Relaxed surfaces of Cu8GeS6 (Pmn21)

Miller indices refer to the conventional cell with roughly a = 7.1 Å, b = 7.0 Å, c = 9.8 Å. A slab's termination, or an adsorbate's site, needn't be the most stable one. Unless it was free, the lattice is the bulk crystal's, which may come from another functional.

A (100) slab (32 Cu, 4 Ge and 24 S atoms), relaxed in r2SCAN with the first 22 atoms held:
60
Lattice="7.1029 0 0 0 9.7043 0 0 0 28.2692" pbc="T T F"
S 0.003 1.135 12.536
S 3.531 1.212 12.536
S 1.887 4.63 12.536
Cu 4.306 4.939 12.536
S 5.386 7.072 12.536
Cu 5.334 9.415 12.536
Ge 1.785 9.557 12.536
Cu 2.55 6.213 13.98
Cu 2.626 3.152 14.118
S 5.271 3.512 14.242
Cu 6.978 7.209 14.151
S 1.832 8.365 14.371
Cu 0.125 2.357 14.462
Cu 4.477 8.004 14.495
Cu 4.552 1.361 14.633
Cu 2.797 0.087 16.077
S 1.717 2.22 16.077
Cu 1.769 4.563 16.077
Ge 5.318 4.705 16.077
S 7.1 5.987 16.077
S 3.572 6.065 16.077
S 5.215 9.482 16.077
S 1.682 8.841 6.852
S 5.194 3.272 7.117
Cu 1.857 0.928 7.981
Cu 4.468 1.418 8.08
Cu 7.018 2.65 8.148
Cu 0.018 8.603 8.247
Cu 3.424 8.632 8.157
S 6.928 6.197 8.72
Ge 5.18 4.799 8.763
Cu 1.588 4.881 8.806
S 3.42 6.177 8.818
S 1.832 2.696 9.212
S 5.252 9.383 9.205
Cu 4.937 1.452 10.567
Cu 4.289 7.873 10.62
S 1.809 8.314 10.738
Cu 0.186 2.521 10.758
S 5.299 3.714 10.768
Cu 6.93 7.146 10.794
Cu 2.503 6.116 10.991
Cu 2.963 3.081 11.181
Cu 4.686 1.343 17.583
Cu 0.062 2.24 17.686
S 5.388 3.526 17.94
Cu 0.059 7.313 17.869
Cu 4.389 8.19 17.891
Cu 2.454 6.299 18.028
S 1.978 8.581 17.972
Cu 2.268 1.485 18.223
Cu 3.598 3.568 19.334
Cu 5.598 0.025 19.636
S 5.783 7.527 19.578
Cu 1.184 3.314 19.765
Cu 4.193 6.098 19.779
S 0.329 1.312 19.853
S 3.808 1.316 19.889
S 2.2 5.217 19.973
Ge 2.042 9.365 20.259

A (110) slab (48 Cu, 6 Ge and 36 S atoms), relaxed in r2SCAN with the first 40 atoms held:
90
Lattice="9.7043 0 0 0 10.0299 0 0 0 29.2675" pbc="T T F"
Cu 6.552 3.243 11.339
Cu 4.765 5.549 11.405
S 7.485 1.216 12.085
Cu 5.141 1.253 12.121
Cu 0.289 6.277 12.131
Cu 2.496 8.582 12.148
Cu 7.348 8.978 12.105
S 2.633 6.314 12.168
Cu 9.617 1.981 12.847
Cu 1.7 4.287 12.914
Cu 8.343 4.243 13.064
S 6.192 5.028 13.295
S 1.34 0.093 13.374
S 3.64 2.529 13.394
S 8.569 7.532 13.382
Cu 6.552 0.476 14.114
Cu 3.491 0.326 14.158
Cu 2.496 6.301 14.436
S 0.222 3.693 14.555
Ge 4.999 3.766 14.627
Ge 0.147 8.794 14.64
S 5.074 8.867 14.713
Cu 7.348 6.259 14.832
Cu 8.343 2.204 15.109
Cu 1.7 2.054 15.154
S 8.492 0.001 15.873
S 6.192 2.437 15.893
S 3.717 5.028 15.886
S 1.34 7.532 15.973
Cu 3.491 8.317 16.203
Cu 4.765 0.549 16.42
Cu 6.552 8.273 16.354
Cu 0.289 1.278 17.146
Cu 7.348 3.978 17.12
S 7.485 6.246 17.1
Cu 5.141 6.283 17.136
S 2.633 1.314 17.183
Cu 2.496 3.582 17.163
Cu 9.617 7.011 17.862
Cu 1.7 9.317 17.929
S 7.825 6.492 6.49
Cu 7.734 4.602 7.521
Cu 5.908 6.555 7.472
Cu 7.771 8.327 7.823
S 3.902 7.486 7.947
Cu 9.576 6.501 7.961
S 8.289 2.59 8.18
S 6.359 10.022 8.232
S 1.463 4.895 8.26
Cu 1.891 7.743 8.808
Cu 4.171 5.485 8.873
S 9.699 8.701 9.194
Ge 0.093 3.554 9.412
Ge 5.049 8.788 9.427
Cu 6.617 5.391 9.664
Cu 7.235 1.323 9.809
S 4.943 3.663 9.812
Cu 1.542 10.008 10.144
Cu 8.347 7.226 10.199
Cu 2.102 5.523 10.255
S 1.193 2.208 10.81
S 8.62 4.943 10.832
S 3.735 9.965 10.794
S 6.139 7.473 10.889
Cu 3.22 3.17 11.159
Cu 8.072 9.39 18.109
S 1.286 5.087 18.379
S 3.768 7.617 18.435
S 6.045 0.322 18.457
S 8.587 2.595 18.473
Cu 6.954 7.038 19.012
Cu 6.394 2.552 19.123
Cu 3.495 5.334 19.068
Cu 2.383 1.207 19.458
S 0.091 8.897 19.456
Cu 1.765 7.169 19.603
Ge 0.197 3.772 19.841
Ge 4.945 9.006 19.856
S 4.847 3.86 20.073
Cu 9.023 7.075 20.395
Cu 6.743 4.817 20.459
S 1.507 2.538 21.035
S 6.315 7.665 21.008
S 3.437 9.97 21.087
S 8.754 5.074 21.321
Cu 4.724 6.059 21.307
Cu 2.919 4.233 21.444
Cu 2.882 7.958 21.746
Cu 1.056 6.005 21.796
S 2.972 6.068 22.777

A (100) slab (32 Cu, 4 Ge and 24 S atoms), relaxed in r2SCAN with the first 22 atoms held:
60
Lattice="7.1029 0 0 0 9.7043 0 0 0 28.1654" pbc="T T F"
S 0.003 1.135 12.57
S 3.531 1.212 12.57
S 1.887 4.63 12.57
Cu 4.306 4.939 12.57
S 5.386 7.072 12.57
Cu 5.334 9.415 12.57
Ge 1.785 9.557 12.57
Cu 2.55 6.213 14.014
Cu 2.626 3.152 14.151
Cu 6.978 7.209 14.185
S 5.271 3.512 14.276
S 1.832 8.365 14.405
Cu 0.125 2.357 14.495
Cu 4.477 8.004 14.529
Cu 4.552 1.361 14.667
Cu 2.797 0.087 16.111
S 1.717 2.22 16.111
Cu 1.769 4.563 16.111
Ge 5.318 4.705 16.111
S 7.1 5.987 16.111
S 3.572 6.065 16.111
S 5.215 9.482 16.111
S 1.765 9.023 6.833
S 5.343 3.286 7.135
Cu 3.292 3.268 7.916
Cu 2.007 1.094 7.988
Cu 4.586 1.239 7.962
Cu 3.506 8.707 8.14
Cu 0.045 9.148 8.164
Cu 6.824 2.031 8.387
S 3.662 6.275 8.639
Ge 5.413 4.909 8.791
S 0.025 6.272 8.767
Cu 1.862 5.062 8.925
S 1.636 2.841 9.281
S 5.316 9.37 9.347
Cu 4.973 1.557 10.496
Cu 4.239 7.641 10.541
S 1.844 8.415 10.693
S 5.281 3.793 10.782
Cu 6.911 7.227 10.833
Cu 0.138 2.679 10.981
Cu 2.961 3.063 11.192
Cu 2.252 6.381 11.389
Cu 4.45 1.317 17.662
Cu 0.418 2.377 17.924
S 5.476 3.365 17.852
Cu 7.068 7.328 17.901
S 1.907 8.575 17.925
Cu 4.32 8.397 18.006
Cu 2.491 6.352 18.089
Cu 3.919 4.258 19.042
S 5.788 7.77 19.647
Cu 5.597 0.275 19.786
S 3.651 1.341 19.823
S 0.395 1.451 19.961
Cu 2.027 2.997 19.957
S 2.279 5.243 20.049
Cu 4.056 6.56 20.013
Ge 1.991 9.408 20.14

A (001) slab (32 Cu, 4 Ge and 24 S atoms), relaxed in r2SCAN with the first 30 atoms held:
60
Lattice="7.0815 0 0 0 7.1029 0 0 0 32.6899" pbc="T T F"
Cu 1.444 2.55 11.922
Cu 5.638 2.55 11.922
S 3.541 3.572 12.071
S 3.541 7.1 12.148
Cu 0 4.306 13.196
Ge 3.541 5.318 13.43
S 0 1.887 13.505
Cu 3.541 1.769 13.572
S 1.706 5.271 14.623
S 5.376 5.271 14.623
Cu 1.582 2.626 14.983
Cu 5.5 2.626 14.983
Cu 1.925 0.125 15.779
Cu 5.156 0.125 15.779
S 3.541 1.717 15.916
Cu 2.097 4.552 16.774
Cu 4.985 4.552 16.774
S 0 3.531 16.923
S 0 0.003 17
Cu 3.541 2.797 18.048
Ge 0 1.785 18.282
S 3.541 5.215 18.357
Cu 0 5.334 18.424
S 1.835 1.832 19.475
S 5.247 1.832 19.475
Cu 1.959 4.477 19.836
Cu 5.122 4.477 19.836
Cu 1.615 6.978 20.631
Cu 5.466 6.978 20.631
S 0 5.386 20.768
S 0 3.482 6.827
S 0 6.942 7.214
Cu 1.688 4.584 7.695
Cu 5.393 4.584 7.695
Ge 0 1.759 8.251
S 3.541 5.35 8.597
Cu 3.541 3.086 8.935
Cu 0 5.914 9.132
S 1.749 1.876 9.698
S 5.333 1.876 9.698
Cu 1.926 4.587 10.238
Cu 5.155 4.587 10.238
Cu 1.634 7.088 10.904
Cu 5.448 7.088 10.904
S 0 5.496 11.272
Cu 1.393 2.617 21.654
Cu 5.688 2.617 21.654
S 3.541 3.593 21.763
S 3.541 6.984 21.796
Cu 0 4.67 22.952
Cu 3.541 1.699 23.068
S 0 1.774 23.224
Ge 3.541 5.285 23.238
Cu 1.637 2.763 24.351
Cu 5.444 2.763 24.351
S 1.686 5.25 24.442
S 5.396 5.25 24.442
Cu 2.284 0.261 24.862
Cu 4.798 0.261 24.862
S 3.541 2.012 25.45

A (012) slab (48 Cu, 6 Ge and 36 S atoms), relaxed in r2SCAN with the first 34 atoms held:
90
Lattice="7.0815 0 0 0 17.204 0 0 0 25.9177" pbc="T T F"
S 1.835 16.735 10.835
S 5.247 16.735 10.835
Cu 2.097 11.593 11.077
Cu 4.985 11.593 11.077
S 3.541 2.265 11.752
S 0 10.834 11.775
Ge 3.541 4.474 11.89
S 3.541 8.768 11.967
S 3.541 13.034 12.01
Cu 0 13.17 11.998
Cu 1.444 1.338 12.206
Cu 5.638 1.338 12.206
Cu 0 3.506 12.267
Cu 1.925 7.376 12.752
Cu 5.156 7.376 12.752
S 1.706 5.108 12.901
S 5.376 5.108 12.901
Cu 1.615 15.771 12.893
Cu 5.466 15.771 12.893
Cu 3.541 10.862 13.118
Cu 1.959 13.258 13.647
Cu 5.122 13.258 13.647
S 0 7.964 13.829
S 3.541 16.562 13.832
S 0 1.684 13.887
Ge 0 10.159 13.883
S 0 14.534 13.904
Cu 3.541 1.623 14.009
Cu 1.582 3.127 14.691
Cu 5.5 3.127 14.691
S 1.835 10.87 14.841
S 5.247 10.87 14.841
Cu 2.097 5.728 15.083
Cu 4.985 5.728 15.083
Ge 3.613 10.531 7.217
S 3.644 8.117 7.348
S 3.634 1.954 7.712
S 6.91 17.013 7.722
Cu 1.792 0.775 7.782
Cu 3.985 16.817 7.784
S 3.703 14.564 7.902
Cu 1.806 7.82 8.434
Cu 5.461 7.823 8.481
Cu 6.772 1.761 8.787
Cu 0.103 9.8 8.753
S 1.942 11.053 8.828
Cu 1.943 2.969 8.919
S 5.275 10.954 8.86
Cu 5.194 13.226 8.869
Cu 2.092 13.351 8.885
Cu 4.941 3.484 9.027
Cu 1.287 5.461 9.523
S 3.533 5.205 9.748
S 0.11 7.445 9.711
Ge 0.019 16.06 9.742
Cu 4.221 1.227 9.752
S 0.069 13.857 9.787
S 7.057 3.619 9.895
Cu 3.488 15.557 9.876
Cu 3.636 7.439 10.145
Cu 5.447 9.183 10.633
Cu 1.618 9.071 10.673
S 3.54 7.316 15.742
S 3.353 13.69 15.681
S 0.001 4.849 15.81
Cu 0.087 15.778 15.777
Cu 0.061 7.162 15.947
Ge 3.54 15.897 15.942
S 3.568 2.742 15.992
Cu 6.101 11.761 16.652
Cu 1.803 1.632 16.893
Cu 5.315 1.578 16.859
Cu 1.49 11.371 17.041
Cu 1.478 13.891 17.015
S 5.369 16.43 17.023
S 1.766 16.523 17.05
Cu 3.781 12.307 17.333
Cu 2.348 6.61 17.423
Cu 4.997 6.918 17.483
Cu 5.964 14.321 17.483
Cu 3.418 4.246 17.682
S 6.744 8.382 17.75
Cu 5.019 9.692 17.655
Cu 1.699 9.076 17.899
S 7.074 2.111 18.103
Ge 7.023 4.311 18.053
S 0.069 12.711 18.284
S 3.21 10.542 18.517
S 5.149 5.128 18.853
S 1.776 5.157 18.958
